Relaxed structures: P4mm PbTiO3(100) on P63/m Sr3GaN3(10-11)

4 cells of PbTiO3(100) on 1 of Sr3GaN3(10-11), with [010] along [1-210]; the film is strained by +2.6% and −3.1% in the plane and +1.0% along its normal. The learned potential PET-MAD placed the film on the substrate, for up to three pairs of terminations. DFT then relaxed up to 6 Å on each side of the interface, with the rest of the substrate held and the rest of the film rigid, and the same atoms of each slab alone.

The interface (12 Ga, 36 N, 60 O, 20 Pb, 36 Sr and 20 Ti atoms), relaxed in r2SCAN+rVV10:
184
Lattice="7.5487 0 0 3.7743 8.4798 0 0 0 57.6" pbc="T T F"
Sr 6.054 6.055 6.942
Sr 4.754 2.352 7.493
N 8.329 6.589 7.464
Sr 10.518 7.621 8.316
N 2.797 3.25 8.376
Ga 7.531 7.949 8.438
N 5.622 7.913 8.521
N 5.725 4.345 8.792
Sr 8.413 4.584 9.029
Ga 3.851 4.56 9.131
N 4.908 0.677 9.349
Sr 2.267 1.467 10.017
N 3.062 5.915 10.202
Sr 5.477 6.455 10.692
Sr 5.911 2.544 10.911
N 8.328 3.126 11.426
Sr 8.925 7.496 11.518
N 6.449 8.335 12.212
Sr 2.977 4.337 12.411
Ga 7.549 4.46 12.513
N 5.646 4.592 12.622
N 5.677 0.929 13.098
Ga 3.774 1.06 13.207
Sr 0.797 1.183 13.309
N 8.648 5.665 13.508
Sr 6.198 6.51 14.206
N 2.971 2.397 14.311
Sr 5.401 2.986 14.798
Sr 9.696 7.574 15.085
N 4.578 8.164 15.573
Sr 8.899 4.051 15.677
N 6.449 4.895 16.375
Sr 2.977 0.897 16.575
Ga 7.549 1.02 16.677
N 5.646 1.152 16.785
N 9.452 5.968 17.262
Ga 7.549 6.1 17.371
Sr 4.571 6.223 17.472
N 1.099 2.225 17.672
Sr 6.198 3.07 18.37
N 6.745 7.436 18.475
Sr 9.176 8.026 18.962
Sr 2.147 4.134 19.249
N 4.578 4.724 19.736
Sr 1.35 0.611 19.841
N 6.449 1.455 20.539
Sr 6.752 5.937 20.739
Ga 3.774 6.06 20.84
N 9.42 6.192 20.949
N 1.903 2.529 21.426
Ga 7.549 2.66 21.534
Sr 4.571 2.783 21.636
N 4.874 7.265 21.836
Sr 9.973 8.109 22.534
N 6.745 3.996 22.638
Sr 9.176 4.586 23.126
Sr 2.147 0.694 23.413
N 4.578 1.284 23.9
Sr 5.125 5.651 24.005
N 10.224 6.495 24.703
Sr 6.752 2.497 24.902
Ga 3.774 2.62 25.004
N 1.871 2.752 25.113
N 5.677 7.568 25.589
Ga 3.774 7.7 25.698
Sr 8.346 7.823 25.8
N 4.871 3.816 25.995
N 6.718 0.6 26.69
Sr 2.471 4.671 26.719
Sr 1.544 1.106 27.369
Sr 5.911 5.695 27.482
Sr 5.249 2.138 27.98
N 8.389 6.405 28.239
N 2.822 2.959 28.907
Ga 7.256 7.584 29.175
N 5.389 7.743 29.227
N 6.011 4.034 29.433
Ga 4.169 3.962 29.786
Sr 8.54 4.508 30.012
Sr 10.388 7.49 29.95
N 7.932 8.11 30.833
N 3.487 5.143 31.06
Sr 2.331 1.5 31.17
Sr 5.802 6.114 31.332
O 9.941 7.957 32.582
Ti 8.063 8.105 32.629
O 1.952 3.643 32.759
Ti 3.749 4.478 32.806
O 7.779 5.783 32.752
O 5.723 8.075 32.76
O 7.713 1.778 32.898
O 5.723 3.948 32.862
O 4.008 1.426 32.98
Ti 7.643 4.007 33.204
Ti 4.011 8.468 33.304
O 3.997 6.095 33.494
Pb 5.533 2.114 34.616
Pb 2.163 2.128 34.912
O 3.838 3.72 34.961
O 7.751 3.912 34.98
O 7.816 7.971 35.019
Pb 5.884 6.361 35.103
O 3.908 8.227 35.098
Pb 9.628 6.323 35.164
O 3.945 1.672 36.893
O 5.831 3.763 36.938
Ti 3.955 4.075 36.916
O 3.95 5.859 36.852
Ti 7.741 8.38 36.896
Ti 0.174 0 37.042
O 2.048 3.722 36.962
Ti 7.708 4.081 37.021
O 7.731 5.864 37.003
O 5.829 7.988 36.96
O 9.636 7.972 37.024
O 7.733 1.746 37.055
Pb 2.061 2.188 38.936
Pb 5.835 2.188 38.936
O 3.95 3.777 38.935
O 7.724 3.777 38.935
Pb 5.835 6.428 38.936
Pb 9.609 6.428 38.936
O 3.95 8.017 38.935
O 7.724 8.017 38.935
O 3.95 1.652 40.904
O 7.724 1.652 40.904
O 2.062 3.726 40.902
O 5.837 3.726 40.902
Ti 3.949 4.144 40.903
Ti 7.723 4.144 40.903
O 3.95 5.891 40.904
O 7.724 5.891 40.904
O 5.837 7.966 40.902
O 9.611 7.966 40.902
Ti 3.949 8.384 40.903
Ti 7.723 8.384 40.903
Pb 2.061 2.188 42.871
Pb 5.835 2.188 42.871
O 3.95 3.777 42.87
O 7.724 3.777 42.87
Pb 5.835 6.428 42.871
Pb 9.609 6.428 42.871
O 3.95 8.017 42.87
O 7.724 8.017 42.87
O 3.95 1.652 44.839
O 7.724 1.652 44.839
O 2.062 3.726 44.837
O 5.837 3.726 44.837
Ti 3.949 4.144 44.838
Ti 7.723 4.144 44.838
O 3.95 5.891 44.839
O 7.724 5.891 44.839
O 5.837 7.966 44.837
O 9.611 7.966 44.837
Ti 3.949 8.384 44.838
Ti 7.723 8.384 44.838
Pb 2.064 2.189 46.774
Pb 5.838 2.189 46.774
O 3.949 3.775 46.785
O 7.724 3.775 46.785
Pb 5.838 6.429 46.774
Pb 9.613 6.429 46.774
O 3.949 8.015 46.785
O 7.724 8.015 46.785
O 3.948 1.676 48.813
O 7.722 1.676 48.813
O 2.062 3.698 48.757
O 5.836 3.698 48.757
Ti 3.95 4.148 48.799
Ti 7.724 4.148 48.799
O 3.948 5.916 48.813
O 7.722 5.916 48.813
O 5.836 7.938 48.757
O 9.61 7.938 48.757
Ti 3.95 8.388 48.799
Ti 7.724 8.388 48.799
Pb 2.063 2.343 50.665
Pb 5.838 2.343 50.665
O 3.948 3.755 50.653
O 7.723 3.755 50.653
Pb 5.838 6.583 50.665
Pb 9.612 6.583 50.665
O 3.948 7.995 50.653
O 7.723 7.995 50.653

The strained slab of P4mm PbTiO3(100) alone (60 O, 20 Pb and 20 Ti atoms), relaxed in r2SCAN+rVV10:
100
Lattice="7.5487 0 0 3.7743 8.4798 0 0 0 32" pbc="T T F"
O 2.065 3.805 7.129
O 5.84 3.805 7.129
O 5.84 8.008 7.188
O 9.614 8.008 7.189
O 3.952 1.571 7.401
O 7.727 1.571 7.401
Ti 3.952 4.221 7.4
Ti 7.727 4.221 7.4
O 3.953 5.96 7.369
O 7.726 5.96 7.369
Ti 3.953 8.266 7.442
Ti 7.727 8.266 7.442
Pb 2.065 2.077 8.927
Pb 5.84 2.076 8.927
O 3.953 3.874 9.2
O 7.726 3.874 9.2
Pb 5.839 6.32 9.28
Pb 9.614 6.32 9.279
O 3.953 8.028 9.277
O 7.726 8.028 9.277
O 3.952 1.689 11.229
O 7.726 1.689 11.229
O 2.065 3.751 11.208
O 5.839 3.751 11.208
Ti 3.953 4.097 11.228
Ti 7.727 4.097 11.228
O 3.953 5.87 11.203
O 7.726 5.87 11.203
O 5.839 7.988 11.215
O 9.614 7.988 11.215
Ti 3.952 8.423 11.249
Ti 7.727 8.423 11.249
Pb 2.063 2.188 13.171
Pb 5.838 2.188 13.171
O 3.953 3.777 13.171
O 7.727 3.777 13.171
Pb 5.838 6.428 13.171
Pb 9.612 6.428 13.171
O 3.953 8.017 13.171
O 7.727 8.017 13.171
O 3.953 1.651 15.139
O 7.727 1.651 15.139
O 2.065 3.726 15.137
O 5.84 3.726 15.137
Ti 3.952 4.144 15.138
Ti 7.726 4.144 15.138
O 3.953 5.891 15.139
O 7.727 5.891 15.139
O 5.84 7.966 15.137
O 9.614 7.966 15.137
Ti 3.952 8.384 15.138
Ti 7.726 8.384 15.138
Pb 2.063 2.188 17.106
Pb 5.838 2.188 17.106
O 3.953 3.777 17.106
O 7.727 3.777 17.106
Pb 5.838 6.428 17.106
Pb 9.612 6.428 17.106
O 3.953 8.017 17.106
O 7.727 8.017 17.106
O 3.953 1.651 19.075
O 7.727 1.651 19.075
O 2.065 3.726 19.072
O 5.84 3.726 19.072
Ti 3.952 4.144 19.073
Ti 7.726 4.144 19.073
O 3.953 5.891 19.075
O 7.727 5.891 19.075
O 5.84 7.966 19.072
O 9.614 7.966 19.072
Ti 3.952 8.384 19.073
Ti 7.726 8.384 19.073
Pb 2.067 2.189 21.009
Pb 5.841 2.189 21.009
O 3.952 3.775 21.021
O 7.727 3.775 21.021
Pb 5.841 6.429 21.009
Pb 9.616 6.429 21.009
O 3.952 8.014 21.021
O 7.727 8.014 21.021
O 3.951 1.676 23.049
O 7.725 1.676 23.049
O 2.065 3.698 22.992
O 5.839 3.698 22.992
Ti 3.953 4.148 23.034
Ti 7.727 4.148 23.034
O 3.951 5.916 23.049
O 7.725 5.916 23.049
O 5.839 7.938 22.992
O 9.613 7.938 22.992
Ti 3.953 8.388 23.034
Ti 7.727 8.388 23.034
Pb 2.066 2.343 24.901
Pb 5.841 2.343 24.901
O 3.951 3.755 24.888
O 7.726 3.755 24.888
Pb 5.841 6.583 24.901
Pb 9.615 6.583 24.901
O 3.951 7.995 24.888
O 7.726 7.995 24.888

The interface (12 Ga, 36 N, 60 O, 20 Pb, 36 Sr and 20 Ti atoms), relaxed in r2SCAN+rVV10:
184
Lattice="7.5487 0 0 3.7743 8.4798 0 0 0 57.6" pbc="T T F"
Sr 6.054 6.055 6.792
Sr 4.754 2.352 7.343
N 8.329 6.589 7.314
N 2.797 3.25 8.226
Sr 10.518 7.621 8.166
Ga 7.531 7.949 8.287
N 5.622 7.913 8.371
N 5.725 4.345 8.642
Sr 8.413 4.584 8.879
Ga 3.851 4.56 8.981
N 4.908 0.677 9.198
Sr 2.267 1.467 9.867
N 3.062 5.915 10.052
Sr 5.477 6.455 10.542
Sr 5.911 2.544 10.761
N 8.328 3.126 11.275
Sr 8.925 7.496 11.368
N 6.449 8.335 12.061
Sr 2.977 4.337 12.261
Ga 7.549 4.46 12.363
N 5.646 4.592 12.471
N 5.677 0.929 12.948
Ga 3.774 1.06 13.057
Sr 0.797 1.183 13.158
N 8.648 5.665 13.358
Sr 6.198 6.51 14.056
N 2.971 2.397 14.161
Sr 5.401 2.986 14.648
Sr 9.696 7.574 14.935
N 4.578 8.164 15.422
Sr 8.899 4.051 15.527
N 6.449 4.895 16.225
Sr 2.977 0.897 16.425
Ga 7.549 1.02 16.526
N 5.646 1.152 16.635
N 9.452 5.968 17.112
Ga 7.549 6.1 17.22
Sr 4.571 6.223 17.322
N 1.099 2.225 17.522
Sr 6.198 3.07 18.22
N 6.745 7.436 18.325
Sr 9.176 8.026 18.812
Sr 2.147 4.134 19.099
N 4.578 4.724 19.586
Sr 1.35 0.611 19.691
N 6.449 1.455 20.389
Sr 6.752 5.937 20.588
Ga 3.774 6.06 20.69
N 9.42 6.192 20.799
N 1.903 2.529 21.275
Ga 7.549 2.66 21.384
Sr 4.571 2.783 21.486
N 4.874 7.265 21.686
Sr 9.973 8.109 22.383
N 6.745 3.996 22.488
Sr 9.176 4.586 22.976
Sr 2.147 0.694 23.262
N 4.578 1.284 23.75
Sr 5.125 5.651 23.855
N 10.224 6.495 24.553
Sr 6.752 2.497 24.752
Ga 3.774 2.62 24.854
N 1.871 2.752 24.963
N 5.677 7.568 25.439
Ga 3.774 7.7 25.548
Sr 8.346 7.823 25.65
N 4.871 3.814 25.85
Sr 2.429 4.647 26.538
N 6.745 0.544 26.654
Sr 1.636 1.145 27.189
Sr 5.937 5.733 27.339
N 8.35 6.308 27.904
Sr 5.228 2.167 28.103
N 2.634 2.965 28.77
Sr 10.536 7.503 28.866
Ga 7.557 7.63 29.028
N 5.704 7.879 29.169
N 5.672 4.25 29.428
Ga 3.784 4.214 29.57
Sr 8.296 4.521 29.798
N 4.939 0.302 30.012
N 2.95 5.571 30.583
Sr 2.728 1.35 30.863
Sr 5.311 6.167 31.031
Pb 9.702 8.354 32.081
Pb 2.668 4.328 32.651
O 0.939 1.199 32.906
O 4.33 1.143 32.978
O 8.181 5.433 32.966
O 4.642 5.338 33.142
Pb 6.442 3.688 33.257
Pb 6.445 7.889 33.466
Ti 0.734 1.455 34.723
O 6.41 1.079 34.838
Ti 4.561 1.482 34.926
O 4.631 3.247 34.927
O 8.204 3.252 34.859
O 2.638 5.33 34.884
Ti 8.321 5.703 34.923
O 8.207 7.488 34.939
O 2.636 1.061 35.028
O 6.428 5.29 35.001
Ti 4.519 5.72 35.015
O 4.634 7.506 34.975
O 0.727 1.135 36.936
O 4.563 1.145 36.904
Pb 2.614 3.724 36.911
Pb 6.46 3.697 36.948
O 4.496 5.342 36.924
O 8.342 5.331 36.902
Pb 10.228 8.06 36.877
Pb 6.39 8.027 36.984
O 2.647 1.061 38.868
O 6.421 1.061 38.868
Ti 0.759 1.48 38.87
Ti 4.533 1.48 38.87
O 4.534 3.227 38.871
O 8.309 3.227 38.871
O 2.647 5.301 38.868
O 6.421 5.301 38.868
Ti 4.533 5.72 38.87
Ti 8.307 5.72 38.87
O 4.534 7.467 38.871
O 8.309 7.467 38.871
O 0.76 1.112 40.837
O 4.534 1.112 40.837
Pb 2.645 3.763 40.838
Pb 6.419 3.763 40.838
O 4.534 5.352 40.837
O 8.309 5.352 40.837
Pb 6.419 8.003 40.838
Pb 10.194 8.003 40.838
O 2.647 1.061 42.803
O 6.421 1.061 42.803
Ti 0.759 1.48 42.804
Ti 4.533 1.48 42.804
O 4.534 3.227 42.806
O 8.309 3.227 42.806
O 2.647 5.301 42.803
O 6.421 5.301 42.803
Ti 4.533 5.72 42.804
Ti 8.307 5.72 42.804
O 4.534 7.467 42.806
O 8.309 7.467 42.806
O 0.76 1.112 44.772
O 4.534 1.112 44.772
Pb 2.645 3.763 44.773
Pb 6.419 3.763 44.773
O 4.534 5.352 44.772
O 8.309 5.352 44.772
Pb 6.419 8.003 44.773
Pb 10.194 8.003 44.773
O 2.647 1.08 46.728
O 6.422 1.08 46.728
Ti 0.756 1.479 46.702
Ti 4.53 1.479 46.702
O 4.533 3.233 46.722
O 8.307 3.233 46.722
O 2.647 5.32 46.728
O 6.422 5.32 46.728
Ti 4.53 5.719 46.702
Ti 8.305 5.719 46.702
O 4.533 7.473 46.722
O 8.307 7.473 46.722
O 0.76 1.162 48.698
O 4.534 1.162 48.698
O 4.534 5.402 48.698
O 8.308 5.402 48.698
Pb 2.645 3.68 48.83
Pb 6.419 3.68 48.83
Pb 6.419 7.92 48.83
Pb 10.194 7.92 48.83
Ti 0.758 1.48 50.518
Ti 4.533 1.48 50.518
O 4.535 3.238 50.54
O 8.309 3.238 50.54
Ti 4.533 5.72 50.518
Ti 8.307 5.72 50.518
O 4.535 7.478 50.54
O 8.309 7.478 50.54
O 2.648 1.142 50.792
O 6.422 1.142 50.792
O 2.648 5.382 50.792
O 6.422 5.382 50.792

The strained slab of P4mm PbTiO3(100) alone (60 O, 20 Pb and 20 Ti atoms), relaxed in r2SCAN+rVV10:
100
Lattice="7.5487 0 0 3.7743 8.4798 0 0 0 32" pbc="T T F"
O 0.77 1.102 7.139
O 4.545 1.103 7.139
Pb 2.658 3.921 7.132
Pb 6.433 3.921 7.132
O 4.545 5.343 7.139
O 8.319 5.342 7.139
Pb 6.431 8.161 7.132
Pb 10.206 8.161 7.132
O 2.658 1.041 9.037
O 6.432 1.041 9.037
Ti 0.77 1.486 8.994
Ti 4.545 1.486 8.993
O 4.545 3.26 8.976
O 8.319 3.26 8.976
O 2.658 5.281 9.037
O 6.432 5.281 9.037
Ti 4.545 5.726 8.993
Ti 8.319 5.726 8.994
O 4.545 7.5 8.976
O 8.319 7.5 8.976
O 0.771 1.115 11.002
O 4.545 1.115 11.002
Pb 2.658 3.763 11.02
Pb 6.432 3.763 11.02
O 4.545 5.355 11.002
O 8.319 5.355 11.002
Pb 6.432 8.003 11.02
Pb 10.206 8.003 11.02
O 2.658 1.061 12.951
O 6.433 1.061 12.951
Ti 0.77 1.48 12.952
Ti 4.545 1.48 12.952
O 4.546 3.227 12.954
O 8.32 3.227 12.954
O 2.658 5.301 12.951
O 6.433 5.301 12.951
Ti 4.545 5.72 12.952
Ti 8.319 5.72 12.952
O 4.546 7.467 12.954
O 8.32 7.467 12.954
O 0.772 1.112 14.92
O 4.546 1.112 14.92
Pb 2.657 3.763 14.921
Pb 6.431 3.763 14.921
O 4.546 5.352 14.92
O 8.32 5.352 14.92
Pb 6.431 8.003 14.921
Pb 10.205 8.003 14.921
O 2.658 1.061 16.886
O 6.433 1.061 16.886
Ti 0.77 1.48 16.887
Ti 4.545 1.48 16.887
O 4.546 3.227 16.889
O 8.32 3.227 16.889
O 2.658 5.301 16.886
O 6.433 5.301 16.886
Ti 4.545 5.72 16.887
Ti 8.319 5.72 16.887
O 4.546 7.467 16.889
O 8.32 7.467 16.889
O 0.772 1.112 18.855
O 4.546 1.112 18.855
Pb 2.657 3.763 18.855
Pb 6.431 3.763 18.855
O 4.546 5.352 18.855
O 8.32 5.352 18.855
Pb 6.431 8.003 18.855
Pb 10.205 8.003 18.855
O 2.659 1.08 20.811
O 6.434 1.08 20.811
Ti 0.768 1.479 20.785
Ti 4.542 1.479 20.785
O 4.545 3.233 20.805
O 8.319 3.233 20.805
O 2.659 5.319 20.811
O 6.434 5.319 20.811
Ti 4.542 5.719 20.785
Ti 8.316 5.719 20.785
O 4.545 7.473 20.805
O 8.319 7.473 20.805
O 0.771 1.161 22.78
O 4.546 1.161 22.78
O 4.546 5.401 22.78
O 8.32 5.401 22.78
Pb 2.657 3.679 22.913
Pb 6.431 3.679 22.913
Pb 6.431 7.919 22.913
Pb 10.205 7.919 22.913
Ti 0.77 1.479 24.6
Ti 4.544 1.479 24.6
O 4.546 3.238 24.623
O 8.321 3.238 24.623
Ti 4.544 5.719 24.6
Ti 8.319 5.719 24.6
O 4.546 7.478 24.623
O 8.321 7.478 24.623
O 2.66 1.142 24.875
O 6.434 1.142 24.875
O 2.66 5.382 24.875
O 6.434 5.382 24.875
